Relaxed structures from a DFT study of the reaction GeH4(g) → GeH3* + H* (dissociative adsorption) at two neighbouring rebonded atoms at a step's foot (bare Ge and bare Ge) on otherwise H-covered Si(001)-2×1 with rebonded SB steps

They can include metastable forms and reference structures, such as a clean host or a free molecule. Learned potentials proposed many of the starting structures, and made any amorphous part.

A slab (Ge3H94Si202), relaxed in r2SCAN+rVV10 with the first 128 atoms held:
299
Lattice="15.3748 0 0 0 30.7495 0 0 0 25" pbc="T T F"
H 1.922 0.789 6
H 5.766 0.789 6
H 9.609 0.789 6
H 13.453 0.789 6
H 1.922 3.055 6
H 5.766 3.055 6
H 9.609 3.055 6
H 13.453 3.055 6
H 1.922 4.633 6
H 5.766 4.633 6
H 9.609 4.633 6
H 13.453 4.633 6
H 1.922 6.899 6
H 5.766 6.899 6
H 9.609 6.899 6
H 13.453 6.899 6
H 1.922 8.476 6
H 5.766 8.476 6
H 9.609 8.476 6
H 13.453 8.476 6
H 1.922 10.742 6
H 5.766 10.742 6
H 9.609 10.742 6
H 13.453 10.742 6
H 1.922 12.32 6
H 5.766 12.32 6
H 9.609 12.32 6
H 13.453 12.32 6
H 1.922 14.586 6
H 5.766 14.586 6
H 9.609 14.586 6
H 13.453 14.586 6
H 1.922 16.164 6
H 5.766 16.164 6
H 9.609 16.164 6
H 13.453 16.164 6
H 1.922 18.43 6
H 5.766 18.43 6
H 9.609 18.43 6
H 13.453 18.43 6
H 1.922 20.007 6
H 5.766 20.007 6
H 9.609 20.007 6
H 13.453 20.007 6
H 1.922 22.273 6
H 5.766 22.273 6
H 9.609 22.273 6
H 13.453 22.273 6
H 1.922 23.851 6
H 5.766 23.851 6
H 9.609 23.851 6
H 13.453 23.851 6
H 1.922 26.117 6
H 5.766 26.117 6
H 9.609 26.117 6
H 13.453 26.117 6
H 1.922 27.695 6
H 5.766 27.695 6
H 9.609 27.695 6
H 13.453 27.695 6
H 1.922 29.961 6
H 5.766 29.961 6
H 9.609 29.961 6
H 13.453 29.961 6
Si 1.922 1.922 6.968
Si 5.766 1.922 6.968
Si 9.609 1.922 6.968
Si 13.453 1.922 6.968
Si 1.922 5.766 6.968
Si 5.766 5.766 6.968
Si 9.609 5.766 6.968
Si 13.453 5.766 6.968
Si 1.922 9.609 6.968
Si 5.766 9.609 6.968
Si 9.609 9.609 6.968
Si 13.453 9.609 6.968
Si 1.922 13.453 6.968
Si 5.766 13.453 6.968
Si 9.609 13.453 6.968
Si 13.453 13.453 6.968
Si 1.922 17.297 6.968
Si 5.766 17.297 6.968
Si 9.609 17.297 6.968
Si 13.453 17.297 6.968
Si 1.922 21.14 6.968
Si 5.766 21.14 6.968
Si 9.609 21.14 6.968
Si 13.453 21.14 6.968
Si 1.922 24.984 6.968
Si 5.766 24.984 6.968
Si 9.609 24.984 6.968
Si 13.453 24.984 6.968
Si 1.922 28.828 6.968
Si 5.766 28.828 6.968
Si 9.609 28.828 6.968
Si 13.453 28.828 6.968
Si 0 1.922 8.327
Si 3.844 1.922 8.327
Si 7.687 1.922 8.327
Si 11.531 1.922 8.327
Si 0 5.766 8.327
Si 3.844 5.766 8.327
Si 7.687 5.766 8.327
Si 11.531 5.766 8.327
Si 0 9.609 8.327
Si 3.844 9.609 8.327
Si 7.687 9.609 8.327
Si 11.531 9.609 8.327
Si 0 13.453 8.327
Si 3.844 13.453 8.327
Si 7.687 13.453 8.327
Si 11.531 13.453 8.327
Si 0 17.297 8.327
Si 3.844 17.297 8.327
Si 7.687 17.297 8.327
Si 11.531 17.297 8.327
Si 0 21.14 8.327
Si 3.844 21.14 8.327
Si 7.687 21.14 8.327
Si 11.531 21.14 8.327
Si 0 24.984 8.327
Si 3.844 24.984 8.327
Si 7.687 24.984 8.327
Si 11.531 24.984 8.327
Si 0 28.828 8.327
Si 3.844 28.828 8.327
Si 7.687 28.828 8.327
Si 11.531 28.828 8.327
Si 0 3.843 9.63
Si 3.843 3.843 9.63
Si 7.688 3.843 9.63
Si 11.531 3.844 9.63
Si 3.866 11.528 9.614
Si 7.673 11.525 9.625
Si 11.544 11.526 9.624
Si 15.354 11.528 9.616
Si 3.863 26.911 9.615
Si 7.668 26.911 9.615
Si 11.551 26.911 9.615
Si 15.355 26.911 9.615
Si 3.868 15.382 9.667
Si 7.662 15.381 9.67
Si 11.557 15.382 9.669
Si 15.351 15.381 9.668
Si 3.876 19.219 9.71
Si 7.654 19.219 9.71
Si 11.565 19.219 9.71
Si 15.342 19.219 9.71
Si 3.868 23.057 9.668
Si 7.662 23.057 9.668
Si 11.556 23.057 9.668
Si 15.35 23.057 9.668
Si 0.003 7.714 9.789
Si 3.842 7.713 9.789
Si 7.683 7.715 9.792
Si 11.536 7.715 9.791
Si 3.845 30.719 9.794
Si 7.685 30.719 9.794
Si 11.533 30.719 9.794
Si 15.373 30.719 9.794
Si 1.922 3.842 10.944
Si 5.765 3.84 10.944
Si 9.609 3.84 10.946
Si 13.453 3.841 10.944
Si 1.924 11.497 10.865
Si 9.609 11.499 10.903
Si 1.922 26.94 10.869
Si 9.609 26.941 10.868
Si 5.771 11.58 10.963
Si 13.448 11.58 10.962
Si 1.922 15.381 10.953
Si 9.61 15.389 10.954
Si 1.922 19.219 11.006
Si 9.609 19.225 11.003
Si 1.922 23.056 10.953
Si 9.609 23.06 10.951
Si 5.765 26.858 10.957
Si 13.453 26.858 10.957
Si 5.763 15.43 11.073
Si 13.455 15.431 11.073
Si 5.765 23.011 11.072
Si 13.453 23.011 11.072
Si 9.609 7.74 11.226
Si 1.923 7.755 11.232
Si 5.758 7.768 11.236
Si 13.46 7.767 11.236
Si 5.764 19.221 11.173
Si 13.454 19.221 11.173
Si 1.922 30.678 11.234
Si 5.765 30.658 11.244
Si 9.609 30.678 11.233
Si 13.453 30.658 11.244
Si 1.923 13.392 12.159
Si 9.607 13.411 12.178
Si 1.922 25.043 12.161
Si 9.609 25.046 12.16
Si 5.761 13.475 12.342
Si 13.458 13.475 12.341
Si 1.922 17.269 12.304
Si 9.609 17.28 12.303
Si 1.922 21.168 12.304
Si 9.609 21.174 12.302
Si 5.765 24.968 12.338
Si 13.453 24.968 12.338
Si 1.922 2.008 12.428
Si 5.764 2 12.425
Si 9.609 2.006 12.429
Si 13.454 2.001 12.426
Si 1.922 5.676 12.428
Si 5.764 5.68 12.425
Si 9.609 5.671 12.434
Si 13.454 5.68 12.426
Si 1.924 9.847 12.517
Si 9.605 9.805 12.522
Si 5.733 9.857 12.541
Si 13.488 9.857 12.541
Si 1.922 28.588 12.525
Si 9.609 28.589 12.524
Si 5.764 17.277 12.555
Si 13.455 17.277 12.556
Si 5.765 21.168 12.555
Si 13.453 21.168 12.555
Si 5.765 28.558 12.559
Si 13.453 28.558 12.559
Si -0.001 2.636 13.642
Si 3.845 2.636 13.641
Si 7.685 2.634 13.64
Si 11.533 2.634 13.641
Si -0.001 5.047 13.642
Si 3.844 5.046 13.642
Si 7.683 5.044 13.642
Si 11.535 5.045 13.644
Si 0.066 13.13 13.568
Si 3.779 13.129 13.569
Si 7.746 13.192 13.577
Si 11.471 13.198 13.573
Si 0.062 25.304 13.567
Si 3.781 25.304 13.567
Si 7.749 25.308 13.566
Si 11.469 25.308 13.566
Si 0.036 10.629 13.728
Si 3.812 10.627 13.73
Si 0.024 27.802 13.736
Si 3.82 27.802 13.736
Si 7.711 27.805 13.735
Si 11.507 27.805 13.735
Ge 7.695 10.617 13.773
Ge 11.522 10.623 13.758
Si 0.116 17.181 13.805
Si 3.728 17.181 13.804
Si 7.802 17.206 13.803
Si 11.416 17.207 13.803
Si 0.116 21.257 13.804
Si 3.728 21.257 13.804
Si 7.802 21.269 13.802
Si 11.416 21.269 13.802
H 9.627 7.791 14.949
Si 0.712 15.066 14.9
Si 3.132 15.066 14.9
Si 8.398 15.11 14.913
Si 10.819 15.113 14.912
Si 0.712 23.37 14.901
Si 3.132 23.37 14.901
Si 8.399 23.378 14.9
Si 10.819 23.379 14.9
H 0 2.11 15.039
H 3.844 2.109 15.039
H 7.685 2.108 15.038
H 11.533 2.108 15.039
H -0.001 5.574 15.04
H 3.846 5.573 15.039
H 7.679 5.563 15.043
H 11.538 5.567 15.043
Si 0.715 19.219 14.981
Si 3.129 19.219 14.981
Si 8.402 19.238 14.981
Si 10.816 19.239 14.981
H 0.049 10.135 15.136
H 3.803 10.132 15.139
H 0.039 28.294 15.146
H 3.804 28.294 15.146
H 7.727 28.296 15.145
H 11.491 28.296 15.145
H 9.751 9.944 16.171
Ge 9.49 8.449 16.318
H 0.227 15.066 16.313
H 3.616 15.067 16.314
H 7.909 15.109 16.324
H 11.313 15.109 16.322
H 0.227 23.37 16.314
H 3.616 23.37 16.314
H 7.913 23.375 16.313
H 11.305 23.375 16.313
H 0.221 19.22 16.391
H 3.622 19.219 16.391
H 7.906 19.234 16.39
H 11.312 19.234 16.39
H 8.089 8.213 16.859
H 10.519 7.845 17.266
